Relaxed structures: P63mc AlN(0001)B on P-3m1 CaMg2N2(0001)

4 cells of AlN(0001)B on 3 of CaMg2N2(0001), with [2-1-10] along [1-100]; the film is strained by −1.6% and −1.6% in the plane and +0.9% along its normal. The learned potential PET-MAD placed the film on the substrate, for up to three pairs of terminations. DFT then relaxed up to 6 Å on each side of the interface, with the rest of the substrate held and the rest of the film rigid, and the same atoms of each slab alone.

The interface (36 Al, 9 Ca, 18 Mg and 54 N atoms), relaxed in r2SCAN+rVV10:
117
Lattice="0 6.1023 0 -5.2847 -3.0511 0 0 0 53.76" pbc="T T F"
Mg -3.523 -2.032 7.287
Mg -1.761 1.019 7.287
Mg 0 4.07 7.287
N -5.284 -1.016 7.878
N -1.761 -1.016 7.878
N -3.522 2.035 7.878
Ca -5.278 -3.047 9.48
Ca -3.517 0.004 9.48
Ca -1.755 3.055 9.48
N -5.284 1.017 11.106
N -1.761 1.017 11.106
N -3.522 4.068 11.106
Mg -5.284 -1.017 11.651
Mg -1.761 -1.017 11.651
Mg -3.523 2.034 11.651
Mg -3.523 -2.034 13.341
Mg -1.762 1.017 13.341
Mg 0 4.068 13.341
N -1.762 -1.017 13.899
N -3.523 2.034 13.899
N 0 2.034 13.899
Ca -3.523 0 15.515
Ca 0 0 15.515
Ca -1.762 3.051 15.515
N -3.523 -2.034 17.132
N -1.762 1.017 17.132
N 0 4.068 17.132
Mg -1.762 -1.017 17.69
Mg -3.523 2.034 17.69
Mg 0 2.034 17.69
Mg -3.523 -2.034 19.388
Mg -1.762 1.016 19.386
Mg 0 4.068 19.358
N -3.531 2.027 19.947
N -0.001 2.043 19.947
N -1.752 5.081 19.947
Ca -3.536 0 21.542
Ca -5.281 3.038 21.541
Ca -1.754 3.058 21.542
N -1.762 1.014 23.036
N -3.524 4.066 22.99
N -0.001 4.066 23.362
Mg -2.027 -0.861 23.844
Mg -0.005 1.719 23.846
Mg -3.253 2.183 23.846
Al -0.002 4.062 25.137
N -3.624 1.052 26.138
N -0.797 2.6 26.137
N -0.871 5.48 26.138
N -3.526 4.06 26.304
Al -1.764 1.01 26.631
Al -4.344 -0.564 26.913
Al -4.396 2.613 26.914
Al -1.836 4.031 26.913
N -1.764 1.009 28.611
N -4.401 -0.508 28.771
N -4.417 2.535 28.772
N -1.759 4.051 28.771
Al -0.897 -0.507 29.351
Al -3.51 1.016 29.351
Al -0.885 2.518 29.351
Al -3.526 4.06 29.374
N -3.526 1.009 31.243
N -0.883 2.535 31.243
N -3.526 4.06 31.243
N -0.883 5.586 31.243
Al -4.406 -0.516 31.859
Al -1.764 1.009 31.859
Al -4.406 2.535 31.859
Al -1.764 4.061 31.859
N -4.406 -0.516 33.752
N -1.764 1.01 33.752
N -4.406 2.535 33.752
N -1.764 4.061 33.752
Al -3.525 1.009 34.367
Al -0.883 2.535 34.367
Al -3.525 4.061 34.367
Al -0.883 5.586 34.367
N -3.526 1.009 36.26
N -0.883 2.535 36.26
N -3.526 4.06 36.26
N -0.883 5.586 36.26
Al -4.406 -0.516 36.876
Al -1.764 1.009 36.876
Al -4.406 2.535 36.876
Al -1.764 4.061 36.876
N -4.406 -0.516 38.769
N -1.764 1.01 38.769
N -4.406 2.535 38.769
N -1.764 4.061 38.769
Al -3.525 1.009 39.384
Al -0.883 2.535 39.384
Al -3.525 4.061 39.384
Al -0.883 5.586 39.384
N -3.526 1.009 41.277
N -0.883 2.535 41.277
N -3.526 4.06 41.277
N -0.883 5.586 41.277
Al -4.406 -0.516 41.893
Al -1.764 1.009 41.893
Al -4.406 2.535 41.893
Al -1.764 4.061 41.893
N -4.41 -0.52 43.796
N -1.762 1.008 43.796
N -4.41 2.536 43.797
N -1.765 4.059 43.755
Al -3.526 1.008 44.319
Al -0.905 2.568 44.436
Al -3.486 4.059 44.437
Al -0.905 5.55 44.438
N -3.551 -2.042 46.294
N -0.877 -0.502 46.295
N -3.527 1.007 46.329
N -0.879 2.519 46.295
Al -4.429 -0.548 46.586
Al -1.731 1.008 46.588
Al -4.428 2.564 46.585

The strained slab of P63mc AlN(0001)B alone (36 Al and 36 N atoms), relaxed in r2SCAN+rVV10:
72
Lattice="0 6.1023 0 -5.2847 -3.0511 0 0 0 34.56" pbc="T T F"
Al -2.647 2.53 6.63
N -3.471 1.104 7.495
N -1 2.53 7.495
N -3.47 3.957 7.495
N -0.886 5.582 7.679
Al -4.409 -0.521 7.905
Al -1.718 0.921 8.261
Al -4.506 2.53 8.261
Al -1.718 4.14 8.261
N -4.409 -0.52 9.928
N -1.77 1.012 10.121
N -4.402 2.531 10.121
N -1.77 4.05 10.121
Al -3.537 -2.03 10.681
Al -3.537 0.99 10.681
Al -0.868 2.531 10.681
Al -0.886 5.582 10.708
N -3.528 1.005 12.58
N -0.886 2.531 12.58
N -3.528 4.057 12.58
N -0.886 5.582 12.58
Al -4.409 -0.52 13.195
Al -1.766 1.006 13.195
Al -4.409 2.532 13.195
Al -1.766 4.057 13.195
N -4.409 -0.519 15.088
N -1.766 1.006 15.088
N -4.409 2.532 15.088
N -1.766 4.057 15.088
Al -3.528 1.006 15.704
Al -0.885 2.531 15.704
Al -3.528 4.057 15.704
Al -0.885 5.583 15.704
N -3.528 1.005 17.597
N -0.886 2.531 17.597
N -3.528 4.057 17.597
N -0.886 5.582 17.597
Al -4.409 -0.52 18.212
Al -1.766 1.006 18.212
Al -4.409 2.532 18.212
Al -1.766 4.057 18.212
N -4.409 -0.519 20.105
N -1.766 1.006 20.105
N -4.409 2.532 20.105
N -1.766 4.057 20.105
Al -3.528 1.006 20.721
Al -0.885 2.531 20.721
Al -3.528 4.057 20.721
Al -0.885 5.583 20.721
N -3.528 1.005 22.614
N -0.886 2.531 22.614
N -3.528 4.057 22.614
N -0.886 5.582 22.614
Al -4.409 -0.52 23.229
Al -1.766 1.006 23.229
Al -4.409 2.532 23.229
Al -1.766 4.057 23.229
N -4.412 -0.524 25.133
N -1.764 1.004 25.133
N -4.412 2.532 25.134
N -1.767 4.055 25.092
Al -3.529 1.005 25.656
Al -0.907 2.564 25.773
Al -3.488 4.056 25.774
Al -0.907 5.546 25.774
N -3.553 -2.046 27.631
N -0.879 -0.505 27.632
N -0.881 2.515 27.632
N -3.53 1.004 27.666
Al -4.432 -0.551 27.923
Al -1.733 1.005 27.925
Al -4.43 2.56 27.922

The interface (36 Al, 9 Ca, 18 Mg and 54 N atoms), relaxed in r2SCAN+rVV10:
117
Lattice="0 6.1023 0 -5.2847 -3.0511 0 0 0 53.76" pbc="T T F"
Mg -3.523 -2.032 6.601
Mg -1.761 1.019 6.601
Mg 0 4.07 6.601
N -5.284 -1.016 7.192
N -1.761 -1.016 7.192
N -3.522 2.035 7.192
Ca -5.278 -3.047 8.794
Ca -3.517 0.004 8.794
Ca -1.755 3.055 8.794
N -5.284 1.017 10.42
N -1.761 1.017 10.42
N -3.522 4.068 10.42
Mg -5.284 -1.017 10.965
Mg -1.761 -1.017 10.965
Mg -3.523 2.034 10.965
Mg -3.523 -2.034 12.654
Mg -1.762 1.017 12.654
Mg 0 4.068 12.654
N -1.762 -1.017 13.212
N -3.523 2.034 13.212
N 0 2.034 13.212
Ca -3.523 0 14.829
Ca 0 0 14.829
Ca -1.762 3.051 14.829
N -3.523 -2.034 16.445
N -1.762 1.017 16.445
N 0 4.068 16.445
Mg -1.762 -1.017 17.004
Mg -3.523 2.034 17.004
Mg 0 2.034 17.004
Mg -3.523 -2.034 18.735
Mg -1.761 1.017 18.699
Mg 0 4.068 18.734
N -1.761 -1.005 19.228
N -3.514 2.029 19.227
N -0.01 2.029 19.228
Ca -3.51 0.006 20.921
Ca -0.009 0.009 20.922
Ca -1.762 3.038 20.922
N -3.523 -2.033 22.262
N -5.284 1.018 22.276
N -1.761 1.019 22.597
Mg -5.147 -0.919 23.208
Mg -3.674 2.105 23.208
Mg -1.745 4.92 23.208
N -4.483 -0.548 25.254
N -4.324 2.494 25.254
N -1.754 4.162 25.254
Al -5.282 1.019 25.816
Al -5.197 -2.107 25.883
Al -2.746 -0.54 25.883
Al -2.616 2.656 25.883
N -5.282 -2.055 27.765
N -2.659 -0.491 27.765
N -5.281 1.02 27.756
N -2.617 2.557 27.765
Al -4.423 -0.501 28.371
Al -1.758 1.021 28.37
Al -4.392 2.524 28.372
Al -1.743 4.089 28.371
N -4.403 -0.507 30.265
N -1.758 1.02 30.263
N -4.397 2.544 30.265
N -1.758 4.075 30.265
Al -5.281 -2.031 30.88
Al -2.638 -0.505 30.88
Al -5.281 1.02 30.88
Al -2.638 2.546 30.88
N -5.281 -2.031 32.773
N -2.639 -0.505 32.773
N -5.281 1.021 32.773
N -2.639 2.546 32.773
Al -4.4 -0.505 33.388
Al -1.758 1.02 33.388
Al -4.4 2.546 33.388
Al -1.758 4.071 33.388
N -4.4 -0.506 35.281
N -1.758 1.02 35.281
N -4.4 2.545 35.281
N -1.758 4.071 35.281
Al -5.281 -2.031 35.897
Al -2.638 -0.505 35.897
Al -5.281 1.02 35.897
Al -2.638 2.546 35.897
N -5.281 -2.031 37.79
N -2.639 -0.505 37.79
N -5.281 1.021 37.79
N -2.639 2.546 37.79
Al -4.4 -0.505 38.405
Al -1.758 1.02 38.405
Al -4.4 2.546 38.405
Al -1.758 4.071 38.405
N -4.4 -0.506 40.298
N -1.758 1.02 40.298
N -4.4 2.545 40.298
N -1.758 4.071 40.298
Al -5.281 -2.031 40.914
Al -2.638 -0.505 40.914
Al -5.281 1.02 40.914
Al -2.638 2.546 40.914
N -5.266 -2.06 42.815
N -2.64 -0.506 42.786
N -5.266 1.047 42.815
N -2.672 2.545 42.815
Al -4.42 -0.507 43.364
Al -1.75 1.035 43.364
Al -1.751 4.055 43.365
Al -4.401 2.545 43.58
N -4.384 -0.507 45.224
N -1.769 1.002 45.224
N -1.77 4.085 45.225
Al -2.64 -0.507 45.492
N -4.402 2.543 45.732
Al -0.102 1.198 46.09
Al -2.431 2.544 46.092
Al -0.102 3.89 46.09
N -0.877 2.542 47.19

The strained slab of P63mc AlN(0001)B alone (36 Al and 36 N atoms), relaxed in r2SCAN+rVV10:
72
Lattice="0 6.1023 0 -5.2847 -3.0511 0 0 0 35.84" pbc="T T F"
N -4.409 -0.482 7.009
N -4.408 2.53 7.008
N -1.733 4.076 7.009
Al -5.067 -2.027 7.546
Al -2.742 -0.684 7.546
Al -5.278 1.024 7.484
Al -2.741 2.733 7.547
N -2.625 -0.482 9.419
N -0.016 1.024 9.419
N -2.625 2.53 9.419
N -5.278 1.024 9.452
Al -4.41 -0.48 10.013
Al -1.755 1.024 10.047
Al -4.41 2.527 10.014
Al -1.73 4.075 10.013
N -4.395 -0.506 11.918
N -1.755 1.024 11.928
N -4.395 2.553 11.918
N -1.76 4.075 11.917
Al -5.279 -2.028 12.531
Al -2.636 -0.502 12.531
Al -5.279 1.024 12.531
Al -2.636 2.549 12.531
N -5.279 -2.027 14.424
N -2.636 -0.502 14.424
N -5.279 1.024 14.424
N -2.636 2.549 14.424
Al -4.398 -0.502 15.039
Al -1.755 1.024 15.039
Al -4.398 2.549 15.039
Al -1.755 4.075 15.039
N -4.398 -0.503 16.932
N -1.756 1.023 16.932
N -4.398 2.549 16.932
N -1.756 4.074 16.932
Al -5.279 -2.028 17.548
Al -2.636 -0.502 17.548
Al -5.279 1.024 17.548
Al -2.636 2.549 17.548
N -5.279 -2.027 19.441
N -2.636 -0.502 19.441
N -5.279 1.024 19.441
N -2.636 2.549 19.441
Al -4.398 -0.502 20.056
Al -1.755 1.024 20.056
Al -4.398 2.549 20.056
Al -1.755 4.075 20.056
N -4.398 -0.503 21.949
N -1.756 1.023 21.949
N -4.398 2.549 21.949
N -1.756 4.074 21.949
Al -5.279 -2.028 22.565
Al -2.636 -0.502 22.565
Al -5.279 1.024 22.565
Al -2.636 2.549 22.565
N -2.638 -0.503 24.436
N -5.264 -2.057 24.465
N -5.264 1.05 24.466
N -2.67 2.548 24.466
Al -4.418 -0.504 25.015
Al -1.747 1.038 25.015
Al -1.748 4.058 25.016
Al -4.399 2.548 25.231
N -4.381 -0.504 26.875
N -1.767 1.006 26.875
N -1.767 4.088 26.876
Al -2.638 -0.504 27.143
N -4.4 2.546 27.383
Al -0.099 1.202 27.741
Al -2.429 2.547 27.742
Al -0.1 3.894 27.741
N -0.875 2.545 28.841
